Relaxed crystal structures

HfZr3C2 (P-6m2), relaxed in r2SCAN:
{"group": "P-6m2", "cell": {"a": 3.289, "c": 10.767}, "sites": [["Hf", "1a", 0, 0, 0], ["Zr", "1b", 0, 0, 0.5], ["Zr", "2h", "1/3", "2/3", 0.2422], ["C", "2i", "2/3", "1/3", 0.1304]]}

HfZr3C2 (P63/mmc), relaxed in r2SCAN:
{"group": "P6_3/mmc", "cell": {"a": 3.294, "c": 21.382}, "sites": [["Hf", "2a", 0, 0, 0], ["Zr", "2b", 0, 0, 0.25], ["Zr", "4f", "1/3", "2/3", 0.1221], ["C", "4f", "2/3", "1/3", 0.064]]}

HfZr3C2 (Amm2), relaxed in r2SCAN:
{"group": "Amm2", "cell": {"a": 3.396, "b": 7.794, "c": 7.703}, "sites": [["Hf", "2a", 0, 0, 0], ["Zr", "2a", 0, 0, 0.4042], ["Zr", "4e", 0.5, 0.2023, 0.7013], ["C", "2a", 0, 0, 0.7046], ["C", "2b", 0.5, 0, 0.1966]]}

HfZr3C2 (R3m), relaxed in r2SCAN:
{"group": "R3m", "cell": {"a": 3.325, "c": 32.11}, "sites": [["Hf", "3a", 0, 0, 0.3705], ["Zr", "3a", 0, 0, 0.6264], ["Zr", "3a", 0, 0, 0.8701], ["Zr", "3a", 0, 0, 0.1251], ["C", "3a", 0, 0, -0.0002], ["C", "3a", 0, 0, 0.4978]]}

HfZr3C2 (Cmmm), relaxed in r2SCAN:
{"group": "Cmmm", "cell": {"a": 9.31, "b": 6.646, "c": 6.663}, "sites": [["Hf", "4i", 0, 0.2356, 0], ["Zr", "4j", 0, 0.2373, 0.5], ["Zr", "8o", 0.2438, 0, 0.2352], ["C", "4e", 0.25, 0.25, 0], ["C", "4k", 0, 0, 0.2488]]}

HfZr3C2 (Imm2), relaxed in r2SCAN:
{"group": "Imm2", "cell": {"a": 6.641, "b": 6.623, "c": 9.389}, "sites": [["Hf", "4c", 0.2357, 0, 0.117], ["Zr", "4d", 0, 0.2383, 0.8801], ["Zr", "4d", 0, 0.2617, 0.3695], ["Zr", "4c", 0.2637, 0, 0.6324], ["C", "4d", 0, 0.2461, 0.125], ["C", "4c", 0.2504, 0, 0.8768]]}

HfZr3C2 (P4332), relaxed in r2SCAN:
{"group": "P4_332", "cell": {"a": 9.382}, "sites": [["Hf", "8c", 0.3817, 0.3817, 0.3817], ["Zr", "24e", 0.1179, 0.1191, 0.3811], ["C", "4b", 0.625, 0.625, 0.625], ["C", "12d", 0.125, 0.3777, 0.8723]]}

HfZr3C2 (R-3m), no spin, relaxed in r2SCAN:
{"group": "R-3m", "cell": {"a": 6.647, "c": 16.054}, "sites": [["Hf", "6c", 0, 0, 0.2583], ["Zr", "18h", 0.1654, 0.8346, 0.079], ["C", "3a", 0, 0, 0], ["C", "9e", 0.5, 0, 0]]}

HfZr3C2 (Pmn21), relaxed in r2SCAN:
{"group": "Pmn2_1", "cell": {"a": 3.352, "b": 10.842, "c": 5.614}, "sites": [["Hf", "2a", 0, 0.2423, 0], ["Zr", "2a", 0, 0.0074, 0.3275], ["Zr", "2a", 0, 0.5086, 0.6333], ["Zr", "2a", 0, 0.7421, 0.9727], ["C", "2a", 0, 0.375, 0.3081], ["C", "2a", 0, 0.8738, 0.6515]]}
